Relaxed structures from a DFT study of O2 on S's site in free-standing monolayer 1T-ZrS2

They can include metastable forms and reference structures, such as a clean host or a free molecule. Learned potentials proposed many of the starting structures, and made any amorphous part.

A slab (O2S71Zr36, charge -2), relaxed in r2SCAN+rVV10:
109
Lattice="22.0701 0 0 -11.035 19.1132 0 0 0 19" pbc="T T F"
S 20.15 1.015 7.331
S 12.854 1.05 7.447
S 16.515 1.052 7.409
S 14.71 4.241 7.417
S 18.412 4.235 7.429
S 9.18 7.424 7.449
S 12.875 7.431 7.417
S 16.579 7.424 7.436
S 11.034 10.62 7.417
S 14.726 10.625 7.43
S 5.497 13.793 7.446
S 9.189 13.803 7.416
S 12.88 13.831 7.436
S 3.658 16.978 7.447
S 7.33 16.962 7.409
S 11.035 17.012 7.428
S 9.178 1.052 7.5
S 7.343 4.235 7.522
S 11.026 4.236 7.45
S -1.796 7.424 7.52
S 5.5 7.428 7.522
S -3.66 10.619 7.467
S 0.014 10.612 7.508
S 3.661 10.609 7.5
S 7.342 10.616 7.45
S -5.508 13.82 7.468
S -1.832 13.808 7.482
S 1.83 13.795 7.478
S -7.342 17.031 7.52
S -3.677 17.005 7.509
S -0.013 16.986 7.478
S 5.518 1.064 7.559
S 1.841 7.433 7.558
S 1.899 1.18 7.714
S 0.133 4.239 7.716
S 3.615 4.211 7.73
Zr 18.387 -0.002 8.83
Zr 16.583 3.179 8.843
Zr 14.728 6.362 8.849
Zr 11.034 12.76 8.848
Zr 9.205 15.958 8.842
Zr 11.023 0.003 8.92
Zr 14.708 0 8.885
Zr -0.028 0.122 8.886
Zr -1.747 3.101 8.887
Zr 9.168 3.18 8.934
Zr 12.873 3.182 8.875
Zr -3.643 6.33 8.891
Zr 7.342 6.362 8.933
Zr 11.034 6.365 8.866
Zr -5.503 9.548 8.875
Zr -1.821 9.529 8.94
Zr 5.5 9.536 8.934
Zr 9.19 9.559 8.866
Zr 12.878 9.559 8.853
Zr -3.68 12.741 8.906
Zr -0.005 12.729 8.937
Zr 3.675 12.731 8.92
Zr 7.354 12.743 8.874
Zr -7.357 12.759 8.876
Zr -1.853 15.93 8.937
Zr 1.832 15.923 8.908
Zr 5.515 15.923 8.885
Zr -9.214 15.978 8.891
Zr -5.533 15.957 8.941
Zr 7.332 0.016 8.994
Zr 3.635 0.058 9.036
Zr 5.447 3.196 9.007
Zr 0.03 6.306 9.037
Zr 3.654 6.305 9.007
Zr 1.841 9.528 8.994
O -0.319 1.939 9.709
Zr 1.622 3.061 9.967
S 11.068 2.128 10.348
S 14.722 2.126 10.305
S 18.375 2.09 10.298
S 12.887 5.315 10.305
S 16.539 5.29 10.305
S -3.702 8.475 10.34
S 11.047 8.502 10.301
S 14.707 8.487 10.298
S -5.534 11.671 10.327
S 5.538 11.707 10.347
S 9.208 11.688 10.305
S 12.864 11.679 10.298
S -7.386 14.855 10.341
S 3.682 14.874 10.344
S 7.364 14.872 10.305
S 11.012 14.864 10.305
S 5.51 18.047 10.306
S 1.848 18.051 10.344
S 9.159 18.053 10.298
S 7.429 2.119 10.422
S -1.886 5.231 10.383
S 5.571 5.341 10.443
S 9.231 5.326 10.351
S 7.39 8.517 10.351
S -0.026 8.56 10.429
S 3.711 8.561 10.422
S -1.855 11.691 10.366
S 1.844 11.714 10.386
S -3.677 14.847 10.366
S 0.006 14.869 10.366
S -9.288 18.05 10.382
S -5.475 17.997 10.43
S -1.809 18.039 10.386
S 3.944 1.978 10.617
S 1.847 5.615 10.617
O 1.247 2.85 11.669

A slab (O2S71Zr36), relaxed in r2SCAN+rVV10:
109
Lattice="22.0701 0 0 -11.035 19.1132 0 0 0 19" pbc="T T F"
S 11.11 10.669 7.301
S 9.134 7.425 7.385
S 12.942 7.373 7.397
S 11.034 4.274 7.526
S 5.49 7.424 7.539
S 14.708 10.604 7.505
S 12.856 13.796 7.546
S 11.113 17.026 7.544
S 12.876 1.045 7.632
S 20.213 1.046 7.625
S 1.858 1.063 7.604
S 5.529 1.055 7.613
S 9.204 1.052 7.611
S 0 4.243 7.6
S 3.684 4.241 7.593
S 7.354 4.235 7.552
S 14.723 4.211 7.563
S 18.388 4.232 7.6
S -1.84 7.431 7.598
S 1.834 7.436 7.599
S 16.576 7.426 7.551
S -3.681 10.618 7.588
S -0.001 10.617 7.617
S 3.66 10.632 7.582
S 7.337 10.662 7.558
S -5.526 13.795 7.594
S -1.841 13.804 7.634
S 9.095 13.813 7.588
S -7.342 16.981 7.606
S -3.673 16.985 7.631
S 16.546 1.029 7.652
S 1.848 13.814 7.667
S 0.009 16.977 7.668
S 3.637 16.978 7.67
S 7.312 16.955 7.683
S 5.634 13.753 7.779
Zr 12.77 9.491 8.841
Zr 9.302 9.604 8.847
Zr 7.38 6.399 8.924
Zr 14.704 6.371 8.946
Zr 11.013 6.528 8.879
Zr 5.564 9.567 8.942
Zr 10.947 12.655 8.915
Zr 9.319 15.954 8.876
Zr -1.84 3.184 9.035
Zr 1.856 3.197 9.033
Zr 5.528 3.197 9.038
Zr 9.212 3.226 8.984
Zr 12.845 3.23 8.993
Zr 16.548 3.183 9.045
Zr 0.002 6.369 9.038
Zr 3.691 6.385 9.033
Zr 18.386 6.371 9.032
Zr -1.85 9.549 9.043
Zr 16.516 9.549 8.985
Zr -3.697 12.723 9.043
Zr 14.67 12.698 8.96
Zr -9.163 15.887 9.036
Zr 5.406 15.913 9.045
Zr 0.019 0.028 9.055
Zr 7.359 0.013 9.069
Zr 11.028 0.016 9.08
Zr 14.702 0.032 9.127
Zr 1.851 9.544 9.061
Zr 0.003 12.718 9.064
Zr 3.712 12.708 9.067
Zr -5.517 15.913 9.051
Zr -1.853 15.921 9.081
Zr -7.348 19.11 9.053
Zr 7.36 19.101 9.119
Zr 1.8 15.91 9.154
Zr 7.515 12.638 9.339
O 11.023 8.53 9.538
O 9.337 11.526 9.645
S 5.57 5.344 10.433
S 16.517 5.328 10.445
S 9.251 5.408 10.369
S 12.806 5.403 10.372
S 7.51 8.548 10.35
S 14.606 8.504 10.361
S 12.767 11.574 10.355
S -5.575 11.655 10.441
S 11.008 14.794 10.389
S 0.009 2.131 10.482
S 3.692 2.13 10.48
S 18.391 2.137 10.503
S 7.385 2.161 10.467
S 11.027 2.179 10.465
S 14.681 2.173 10.493
S -1.847 5.309 10.474
S 1.847 5.311 10.473
S -3.719 8.496 10.457
S -0.008 8.487 10.483
S 3.714 8.488 10.452
S 5.467 11.548 10.505
S -1.862 11.664 10.49
S 1.838 11.66 10.506
S -7.375 14.804 10.462
S -3.701 14.843 10.501
S -0.03 14.838 10.543
S -9.186 18.024 10.474
S -5.517 18.04 10.494
S 5.502 18.044 10.531
S 9.247 18.028 10.458
S -1.848 18.058 10.514
S 1.818 18.068 10.547
S 3.68 14.843 10.556
S 7.473 15.061 10.57
S 7.896 13.413 11.699

A slab (O2S71Zr36), relaxed in HSE06:
109
Lattice="22.0655 0 0 -11.0328 19.1093 0 0 0 19" pbc="T T F"
S 11.12 10.665 7.304
S 9.138 7.418 7.398
S 12.951 7.365 7.425
S 5.493 7.416 7.549
S 14.714 10.596 7.526
S 20.212 1.049 7.645
S 1.867 1.064 7.624
S 5.54 1.053 7.648
S 0.002 4.242 7.624
S 3.69 4.237 7.614
S 7.361 4.229 7.579
S 14.723 4.211 7.605
S 18.383 4.233 7.635
S 11.037 4.271 7.562
S -1.84 7.43 7.63
S 1.834 7.433 7.617
S 16.575 7.422 7.589
S -3.676 10.617 7.623
S -0.003 10.618 7.645
S 3.658 10.633 7.592
S 7.339 10.661 7.56
S -5.512 13.795 7.623
S 9.098 13.812 7.59
S 12.868 13.793 7.552
S -7.324 16.981 7.628
S 11.122 17.026 7.552
S 12.872 1.048 7.677
S 16.54 1.033 7.685
S 9.208 1.051 7.657
S -1.838 13.806 7.675
S 1.844 13.815 7.696
S 7.313 16.949 7.705
S -3.663 16.985 7.674
S 0.007 16.98 7.712
S 3.628 16.983 7.697
S 5.636 13.752 7.795
Zr 9.305 9.605 8.836
Zr 7.381 6.4 8.934
Zr 11.014 6.534 8.893
Zr 12.773 9.487 8.852
Zr 5.569 9.569 8.934
Zr 10.946 12.646 8.905
Zr 9.334 15.947 8.877
Zr 1.862 3.197 9.046
Zr 9.214 3.228 9.014
Zr 12.843 3.232 9.028
Zr 3.694 6.386 9.042
Zr 14.706 6.367 8.981
Zr 16.517 9.547 9.011
Zr 14.673 12.695 8.967
Zr -9.151 15.88 9.032
Zr 0.026 0.029 9.064
Zr 7.362 0.015 9.108
Zr 11.029 0.017 9.124
Zr -1.836 3.183 9.054
Zr 5.531 3.197 9.058
Zr 16.551 3.181 9.077
Zr -3.678 6.37 9.063
Zr 0.006 6.368 9.056
Zr -1.845 9.547 9.069
Zr 1.856 9.542 9.072
Zr -3.69 12.719 9.073
Zr 0.01 12.714 9.09
Zr 3.718 12.706 9.075
Zr -5.511 15.91 9.077
Zr -1.852 15.918 9.12
Zr 5.395 15.913 9.052
Zr -7.343 19.106 9.075
Zr 7.364 19.092 9.13
Zr 14.702 0.036 9.158
Zr 1.796 15.908 9.18
Zr 7.522 12.638 9.345
O 11.021 8.536 9.527
O 9.339 11.526 9.626
S 7.514 8.551 10.34
S 12.764 11.574 10.349
S 5.572 5.348 10.438
S 9.251 5.417 10.38
S 12.801 5.41 10.393
S 3.722 8.488 10.448
S 14.601 8.509 10.377
S 11.016 14.788 10.376
S 0.016 2.128 10.488
S 3.694 2.133 10.491
S 18.396 2.13 10.517
S 7.385 2.168 10.49
S 11.027 2.186 10.495
S 14.684 2.173 10.52
S -1.837 5.305 10.489
S 1.854 5.31 10.479
S 16.519 5.327 10.471
S -3.714 8.495 10.478
S 0.002 8.484 10.493
S 5.473 11.538 10.498
S -5.576 11.654 10.455
S -1.856 11.659 10.511
S 1.848 11.654 10.514
S -7.375 14.799 10.466
S -3.699 14.839 10.527
S -9.182 18.017 10.474
S -5.517 18.036 10.516
S 5.508 18.034 10.54
S 9.255 18.019 10.456
S -1.845 18.055 10.549
S -0.022 14.832 10.568
S 3.686 14.837 10.561
S 7.483 15.05 10.55
S 1.824 18.063 10.573
S 7.884 13.413 11.696

A slab (O2S71Zr36, charge +2), relaxed in HSE06:
109
Lattice="22.0655 0 0 -11.0328 19.1093 0 0 0 19" pbc="T T F"
S 1.867 0.962 7.828
S 20.117 1.018 7.828
S 5.683 7.498 7.765
S 5.514 1.006 7.945
S 3.543 4.194 7.946
S 0.032 4.266 7.878
S 1.794 7.408 7.851
S -1.994 7.495 7.914
S 3.67 10.662 7.859
S 7.472 10.671 7.94
S 5.518 13.838 7.939
S 11.024 16.972 7.929
S 16.486 1.076 8.002
S 18.372 4.247 8.008
S 9.368 7.509 7.957
S -0.07 10.625 7.989
S 1.8 13.836 7.971
S 9.243 13.808 7.983
S -7.347 16.873 7.971
S 3.64 17.019 8.014
S 7.329 16.979 7.954
S 9.147 1.09 8.075
S 12.829 1.086 8.068
S 7.235 4.288 8.09
S 11.008 4.281 8.117
S 14.682 4.273 8.096
S 16.529 7.437 8.126
S -3.704 10.595 8.121
S 11.092 10.611 8.093
S -5.523 13.755 8.093
S -1.885 13.803 8.053
S 12.892 13.757 8.053
S -3.696 16.989 8.063
S -0.041 17.016 8.05
S 12.883 7.445 8.151
S 14.722 10.593 8.159
Zr 3.803 6.493 8.959
Zr -0.232 6.452 9.104
Zr 7.594 6.537 9.195
Zr 22.01 0.037 9.282
Zr 5.372 3.041 9.318
Zr -1.773 3.093 9.315
Zr 1.847 9.592 9.305
Zr 5.557 9.656 9.252
Zr 3.673 12.778 9.34
Zr -7.405 19.014 9.31
Zr 1.675 2.973 9.381
Zr 16.551 3.155 9.439
Zr 0.004 12.758 9.413
Zr 7.356 12.799 9.364
Zr 1.818 15.948 9.447
Zr 5.496 15.947 9.412
Zr 9.183 15.947 9.378
Zr 12.841 15.918 9.423
Zr 7.329 19.103 9.359
Zr 10.999 0.018 9.497
Zr 14.684 0.003 9.488
Zr 9.133 3.194 9.496
Zr 12.85 3.167 9.511
Zr 18.317 6.313 9.516
Zr -1.862 9.618 9.539
Zr 9.247 9.669 9.516
Zr -3.696 12.753 9.533
Zr 11.051 12.781 9.487
Zr -5.528 15.904 9.499
Zr -1.848 15.92 9.482
Zr -3.695 19.076 9.519
Zr 11.111 6.365 9.6
Zr 14.713 6.364 9.561
Zr -5.515 9.554 9.613
Zr 12.891 9.573 9.611
Zr 14.71 12.736 9.564
O -0.053 2.052 9.987
S 3.754 8.497 10.606
S -1.711 5.263 10.744
S 0.072 8.357 10.73
S 7.309 8.469 10.747
S 3.591 1.982 10.774
S 18.479 2.118 10.809
O 1.878 4.481 10.764
S 1.871 11.636 10.785
S 5.513 11.674 10.757
S 3.674 14.84 10.83
S 7.352 14.883 10.823
S -9.279 18.095 10.775
S 9.216 18.103 10.782
S 10.966 2.147 10.933
S 14.72 2.123 10.915
S 7.214 2.174 10.864
S 9.075 5.395 10.864
S -1.792 11.678 10.933
S 9.152 11.734 10.899
S 0.003 14.847 10.884
S -7.4 14.9 10.921
S -3.681 14.868 10.941
S 11 14.909 10.872
S -5.589 18.048 10.868
S 1.813 18.047 10.908
S -1.873 18.055 10.932
S 5.53 18.052 10.853
S 4.909 5.197 10.99
S 12.872 5.287 11.004
S 16.577 5.256 10.955
S -3.628 8.443 10.954
S 10.997 8.519 10.981
S 14.718 8.472 11.026
S -5.507 11.69 11.002
S 12.846 11.717 10.987
S 2.865 5.621 11.235

A slab (O2S71Zr36, charge +2), relaxed in HSE06:
109
Lattice="22.0655 0 0 -11.0328 19.1093 0 0 0 19" pbc="T T F"
S 20.132 0.951 7.547
S 1.909 1.033 7.609
S -0.049 4.346 7.622
S 16.511 0.951 7.738
S 18.345 4.236 7.67
S 1.977 7.526 7.746
S -3.669 10.625 7.742
S -7.344 16.977 7.745
S 11.014 16.987 7.711
S 5.552 1.078 7.801
S 3.658 4.263 7.808
S 16.574 7.343 7.81
S -1.856 7.42 7.754
S 12.743 7.481 7.801
S 14.644 10.61 7.792
S -5.517 13.811 7.771
S -1.82 13.816 7.822
S 12.831 13.784 7.783
S 7.324 16.88 7.773
S -3.66 17.008 7.832
S 9.209 1.077 7.886
S 12.877 1.075 7.895
S 7.362 4.27 7.907
S 11.041 4.265 7.943
S 14.761 4.269 7.896
S 5.523 7.438 7.945
S 0.058 10.623 7.853
S 10.988 10.588 7.907
S 9.163 13.747 7.851
S 1.868 13.789 7.895
S 5.511 13.751 7.915
S 0.014 17.001 7.878
S 3.67 16.96 7.882
S 9.186 7.429 7.967
S 3.698 10.599 7.959
S 7.338 10.585 7.976
Zr 20.27 3.007 8.93
Zr 0.206 6.489 8.932
Zr 3.664 0.002 9.144
Zr 0.011 0.081 9.058
Zr 16.636 3.021 9.053
Zr 1.7 3.114 9.089
Zr 14.515 6.51 9.057
Zr -5.531 9.583 9.134
Zr -9.206 15.946 9.148
Zr 7.361 18.997 9.133
Zr 5.475 3.156 9.238
Zr -3.612 6.407 9.2
Zr -1.832 9.595 9.188
Zr -7.352 12.772 9.189
Zr -3.691 12.756 9.207
Zr -5.524 15.939 9.222
Zr 9.216 15.917 9.201
Zr 7.346 -0.002 9.297
Zr 11.03 0.003 9.321
Zr 9.187 3.16 9.328
Zr 12.903 3.174 9.343
Zr 3.731 6.315 9.324
Zr 12.832 9.641 9.347
Zr -0.018 12.763 9.27
Zr 11.017 12.767 9.278
Zr -1.848 15.936 9.276
Zr 1.827 15.913 9.311
Zr 5.511 15.887 9.316
Zr 3.653 19.064 9.321
Zr 10.96 6.348 9.419
Zr 7.343 6.357 9.373
Zr 1.866 9.623 9.393
Zr 5.516 9.551 9.44
Zr 9.178 9.562 9.418
Zr 3.687 12.749 9.372
Zr 7.357 12.732 9.378
O -0.055 2.106 9.687
O -2.175 4.899 10.147
S 18.538 2.051 10.503
S 1.67 5.252 10.55
S -9.266 18.118 10.548
S 3.524 2.128 10.584
S -0.046 8.363 10.6
S -3.698 8.514 10.585
S 14.743 8.457 10.62
S -5.527 11.656 10.611
S -7.386 14.882 10.619
S -5.578 18.056 10.65
S 9.263 18.107 10.557
S 7.303 2.121 10.72
S 14.827 2.13 10.667
S 12.986 5.37 10.705
S -1.874 11.65 10.658
S 12.901 11.726 10.71
S -3.708 14.846 10.663
S -0.025 14.854 10.725
S 7.401 14.902 10.722
S 11.054 14.912 10.652
S -1.854 18.044 10.729
S 5.578 18.055 10.68
S 11.057 2.129 10.762
S 5.467 5.251 10.761
S 9.182 5.28 10.818
S 3.634 8.433 10.786
S 7.351 8.464 10.84
S 11.063 8.503 10.799
S 1.796 11.687 10.783
S 5.514 11.689 10.827
S 9.225 11.711 10.789
S 3.676 14.873 10.771
S 1.845 18.044 10.755
S 16.963 4.999 10.892
S 18.955 5.243 11.453

A slab (O2S71Zr36, charge +1, net moment 1 μB), relaxed in HSE06:
109
Lattice="22.0655 0 0 -11.0328 19.1093 0 0 0 19" pbc="T T F"
S 1.378 1.324 7.532
S 20.067 1.06 8.149
S -0.082 4.382 8.143
S 3.715 4.168 8.25
S 18.382 4.254 8.311
S 5.514 7.418 8.294
S 9.2 7.421 8.336
S 1.833 7.456 8.294
S 3.663 10.628 8.348
S 7.351 10.622 8.319
S 11.051 10.624 8.348
S 9.21 13.812 8.305
S 7.33 16.978 8.305
S 11.122 16.991 8.262
S 12.848 1.05 8.437
S 16.494 1.069 8.351
S 7.346 4.191 8.388
S 11.025 4.224 8.404
S 14.695 4.251 8.383
S 12.877 7.438 8.379
S -1.88 7.481 8.353
S 16.542 7.453 8.394
S -0.024 10.64 8.41
S 14.728 10.642 8.426
S 1.815 13.813 8.427
S 5.5 13.809 8.353
S 12.917 13.839 8.411
S 3.649 16.99 8.411
S 5.469 0.964 8.543
S 9.181 1.031 8.475
S -3.688 10.647 8.452
S -5.504 13.829 8.492
S -1.851 13.817 8.49
S -3.677 16.982 8.528
S -0.02 16.983 8.484
S -7.302 17.075 8.551
O 2.111 0.9 9.004
Zr 0.06 0.153 9.471
Zr 1.735 3.052 9.468
Zr 18.414 0.015 9.718
Zr -1.748 3.132 9.659
Zr 0.002 6.34 9.705
Zr 3.646 6.318 9.676
Zr 7.333 6.352 9.742
Zr 5.509 9.538 9.747
Zr 9.185 9.558 9.75
Zr 9.218 15.977 9.685
Zr 5.474 3.158 9.844
Zr 12.878 3.185 9.847
Zr 16.576 3.186 9.768
Zr 18.398 6.343 9.775
Zr 11.027 6.37 9.795
Zr 14.716 6.363 9.819
Zr 1.836 9.542 9.787
Zr 12.866 9.556 9.812
Zr 3.685 12.736 9.807
Zr 7.362 12.752 9.752
Zr 11.034 12.766 9.76
Zr 5.526 15.935 9.797
Zr 7.391 0.011 9.941
Zr 11.053 0.002 9.916
Zr 14.728 0.008 9.851
Zr 9.186 3.194 9.861
Zr -1.836 9.534 9.856
Zr 16.55 9.547 9.871
Zr -3.668 12.723 9.93
Zr 0.005 12.733 9.883
Zr 14.696 12.742 9.889
Zr 1.848 15.925 9.881
Zr -9.193 15.974 9.866
Zr -5.503 15.894 9.951
Zr -1.83 15.922 9.953
O 0 2.126 10.21
Zr -7.279 19.065 10.172
S 1.797 5.142 11.025
S 9.319 18.165 11.034
S 18.48 2.137 11.148
S -1.798 5.218 11.147
S 3.553 2.249 11.246
S 5.471 5.336 11.183
S 9.168 5.342 11.234
S 16.568 5.294 11.227
S 0.02 8.443 11.213
S 3.681 8.422 11.161
S 7.345 8.485 11.178
S 11.005 8.502 11.219
S 5.544 11.657 11.197
S 9.189 11.684 11.186
S 7.416 14.89 11.17
S 10.98 14.889 11.198
S 5.563 18.054 11.218
S 14.746 2.143 11.254
S 7.337 2.164 11.312
S 11.039 2.15 11.303
S 12.863 5.325 11.252
S -3.672 8.447 11.267
S 14.687 8.484 11.265
S 1.873 11.64 11.256
S -5.536 11.66 11.325
S -1.823 11.652 11.323
S 12.823 11.681 11.255
S 0.033 14.842 11.339
S 3.72 14.845 11.259
S -7.399 14.865 11.33
S 1.867 18.047 11.315
S -9.366 18.099 11.258
S -3.672 14.847 11.382
S -1.817 18.053 11.373
S -5.462 18.022 11.468

A slab (O2S71Zr36, charge +1, net moment 1 μB), relaxed in HSE06:
109
Lattice="22.0655 0 0 -11.0328 19.1093 0 0 0 19" pbc="T T F"
S 0.531 1.238 7.694
S 20.555 1.237 8.042
S 3.578 4.179 8.192
S 7.396 4.268 8.216
S -0.181 4.444 8.182
S 1.803 7.481 8.242
S 5.442 0.967 8.288
S 9.21 1.069 8.256
S 12.886 1.087 8.273
S 11.041 4.259 8.326
S 14.731 4.258 8.343
S 5.516 7.44 8.268
S 9.191 7.444 8.335
S -1.906 7.49 8.313
S -0.022 10.627 8.314
S 3.688 10.631 8.308
S -1.852 13.781 8.299
S 1.855 13.791 8.297
S 5.553 13.794 8.334
S -3.694 16.941 8.302
S 0.014 16.983 8.271
S 3.712 16.981 8.307
S 16.64 1.036 8.36
S 18.428 4.242 8.363
S 12.867 7.444 8.374
S 16.525 7.445 8.359
S -3.712 10.62 8.352
S 7.365 10.638 8.371
S 11.028 10.632 8.401
S 14.691 10.624 8.405
S -5.545 13.769 8.364
S 9.21 13.849 8.424
S 12.856 13.811 8.421
S -7.356 16.939 8.374
S 7.392 17.034 8.409
S 11.053 17.083 8.5
Zr 5.576 3.227 9.506
Zr 1.559 3.264 9.498
Zr 3.646 6.365 9.603
Zr 14.657 0.019 9.693
Zr 9.217 3.19 9.742
Zr 7.343 6.389 9.735
Zr -0.03 6.479 9.707
Zr 1.838 9.585 9.725
Zr 0.01 12.752 9.734
Zr -1.806 15.913 9.7
Zr 1.85 15.919 9.707
Zr -3.604 19.099 9.659
Zr 0.01 19.102 9.705
O 2.597 1.468 9.761
Zr 12.881 3.203 9.771
Zr 16.567 3.21 9.758
Zr 11.021 6.372 9.783
Zr 14.7 6.375 9.806
Zr 18.359 6.404 9.763
Zr 12.859 9.546 9.836
Zr -1.852 9.588 9.774
Zr 5.5 9.555 9.753
Zr 9.181 9.55 9.805
Zr 16.534 9.564 9.826
Zr -3.655 12.713 9.781
Zr 3.671 12.729 9.764
Zr 7.361 12.736 9.84
Zr -5.447 15.81 9.798
Zr 5.504 15.857 9.753
Zr -7.168 18.866 9.838
Zr -1.772 3.27 9.856
Zr 11.019 12.726 9.852
Zr 14.7 12.72 9.865
Zr 12.832 15.888 9.864
Zr 9.217 15.953 9.852
Zr 7.2 19.008 9.932
Zr 0.09 0.169 9.95
O -0.044 2.243 10.452
S 1.766 5.244 11.033
S 3.535 2.131 11.072
S 7.278 2.138 11.065
S 5.439 5.22 11.06
S 3.653 8.422 11.123
S -1.829 18.06 11.142
S 1.851 18.058 11.149
S 11.02 2.111 11.16
S 14.722 2.113 11.168
S 18.479 2.126 11.163
S 9.152 5.289 11.179
S 12.86 5.294 11.224
S 16.56 5.296 11.218
S -1.806 5.353 11.214
S -3.671 8.495 11.225
S 0.007 8.537 11.184
S 7.317 8.456 11.198
S 11.01 8.475 11.241
S -1.821 11.704 11.211
S 1.841 11.685 11.192
S 5.496 11.658 11.215
S -3.622 14.87 11.211
S 0.017 14.884 11.155
S 3.673 14.879 11.186
S 7.347 14.891 11.247
S 9.243 18.209 11.228
S 14.706 8.482 11.254
S -5.493 11.681 11.259
S 9.179 11.666 11.274
S 12.861 11.671 11.282
S -7.326 14.867 11.259
S 11.023 14.874 11.306
S -5.404 18.017 11.25
S 5.465 18.034 11.263
S -9.159 18.063 11.268

A slab (O2S71Zr36, charge +1, net moment 1 μB), relaxed in HSE06:
109
Lattice="22.0655 0 0 -11.0328 19.1093 0 0 0 19" pbc="T T F"
S 1.948 1.01 7.761
S 20.192 0.976 7.759
S 11.05 16.983 7.842
S 5.565 1.066 7.903
S 9.213 1.059 7.937
S 12.888 1.063 7.933
S 16.556 1.086 7.916
S 3.659 4.234 7.919
S 7.347 4.239 7.935
S 11.035 4.242 7.931
S 14.735 4.254 7.928
S 0.049 4.357 7.857
S 9.171 7.425 7.933
S 12.852 7.444 7.929
S 16.481 7.512 7.912
S 7.334 10.602 7.935
S 11.02 10.613 7.929
S -5.509 13.794 7.935
S -1.822 13.796 7.947
S 1.838 13.795 7.946
S 5.512 13.795 7.928
S 9.192 13.794 7.904
S 12.872 13.791 7.907
S -7.321 16.951 7.884
S -3.656 16.981 7.934
S 0.016 16.988 7.941
S 3.685 16.992 7.934
S 7.353 16.971 7.892
S 18.498 4.28 7.984
S -1.782 7.382 8.023
S 5.473 7.402 7.961
S -3.677 10.608 7.966
S -0.006 10.601 7.966
S 3.661 10.595 7.956
S 14.698 10.632 7.951
S 1.733 7.352 8.087
Zr 0.048 0.056 9.22
Zr -1.635 3.022 9.237
Zr 18.285 6.46 9.249
Zr 1.774 3.1 9.261
Zr 11.026 12.748 9.347
Zr -9.192 15.936 9.301
Zr 9.216 15.938 9.304
Zr -7.328 19.097 9.273
Zr 7.371 19.096 9.304
Zr 7.37 -0.001 9.368
Zr 11.049 0.002 9.378
Zr 14.735 0.014 9.367
Zr 5.496 3.178 9.358
Zr 9.195 3.181 9.368
Zr 12.892 3.182 9.354
Zr 16.614 3.209 9.355
Zr 3.624 6.335 9.403
Zr 7.326 6.354 9.373
Zr 11.008 6.369 9.352
Zr 14.664 6.369 9.369
Zr 1.823 9.498 9.399
Zr 5.501 9.536 9.381
Zr -5.543 9.601 9.417
Zr -1.828 9.56 9.404
Zr 9.179 9.552 9.364
Zr 12.852 9.567 9.375
Zr -3.665 12.747 9.367
Zr 0.018 12.732 9.402
Zr 3.673 12.719 9.374
Zr 7.352 12.739 9.354
Zr -7.364 12.759 9.37
Zr -5.502 15.922 9.362
Zr -1.823 15.923 9.371
Zr 1.856 15.926 9.373
Zr 5.525 15.916 9.354
Zr -0.124 6.25 9.673
O 0.058 2.041 9.906
O -1.296 4.631 10.541
S 3.623 2.088 10.735
S 18.52 2.128 10.718
S -9.214 18.089 10.703
S 9.276 18.098 10.704
S 7.353 2.12 10.796
S 11.052 2.132 10.798
S 14.753 2.143 10.785
S 1.86 5.144 10.848
S 5.515 5.273 10.813
S 9.192 5.303 10.799
S 12.862 5.308 10.796
S 16.535 5.328 10.763
S -3.71 8.51 10.824
S 3.679 8.465 10.833
S 7.351 8.482 10.805
S 11.017 8.49 10.798
S 14.684 8.497 10.811
S -5.523 11.713 10.821
S -1.841 11.689 10.825
S 1.853 11.681 10.82
S 5.526 11.675 10.8
S 9.194 11.684 10.787
S 12.857 11.695 10.798
S -7.37 14.889 10.779
S -3.667 14.867 10.804
S 0.016 14.87 10.813
S 3.699 14.865 10.798
S 7.389 14.878 10.768
S 11.041 14.889 10.755
S -1.821 18.05 10.806
S -5.52 18.052 10.772
S 1.866 18.056 10.802
S 5.561 18.059 10.773
S 0.001 8.556 10.883
S -2.116 5.925 11.241
